Relaxed crystal structures

RhPdPt2 (P4/mmm), relaxed in r2SCAN:
{"group": "P4/mmm", "cell": {"a": 3.902, "c": 3.902}, "sites": [["Pt", "2e", 0, 0.5, 0.5], ["Pd", "1a", 0, 0, 0], ["Rh", "1c", 0.5, 0.5, 0]]}
